Relaxed crystal structures

Gd2Ir3Zn (R-3m), relaxed in r2SCAN:
{"group": "R-3m", "cell": {"a": 5.524, "c": 12.25}, "sites": [["Gd", "6c", 0, 0, 0.3736], ["Zn", "3a", 0, 0, 0], ["Ir", "9d", 0.5, 0, 0.5]]}

Gd2ZnAs2O (R-3m), relaxed in LAK:
{"group": "R-3m", "cell": {"a": 4.116, "c": 52.395}, "sites": [["Gd", "6c", 0, 0, 0.3064], ["Gd", "6c", 0, 0, 0.4287], ["Zn", "6c", 0, 0, 0.1492], ["As", "6c", 0, 0, 0.0659], ["As", "6c", 0, 0, 0.1995], ["O", "6c", 0, 0, 0.3496]]}

Gd5Zn2As3O5 (P3m1), relaxed in LAK:
{"group": "P3m1", "cell": {"a": 3.984, "c": 19.762}, "sites": [["O", "1a", 0, 0, 0], ["Gd", "1b", "1/3", "2/3", 0.0651], ["O", "1c", "2/3", "1/3", 0.0954], ["O", "1b", "1/3", "2/3", 0.1828], ["Gd", "1c", "2/3", "1/3", 0.2093], ["As", "1a", 0, 0, 0.3182], ["Zn", "1b", "1/3", "2/3", 0.3592], ["Zn", "1a", 0, 0, 0.4506], ["As", "1b", "1/3", "2/3", 0.4959], ["Gd", "1c", "2/3", "1/3", 0.5969], ["As", "1a", 0, 0, 0.6799], ["Gd", "1b", "1/3", "2/3", 0.7822], ["O", "1c", "2/3", "1/3", 0.8134], ["O", "1b", "1/3", "2/3", 0.9022], ["Gd", "1c", "2/3", "1/3", 0.9271]]}
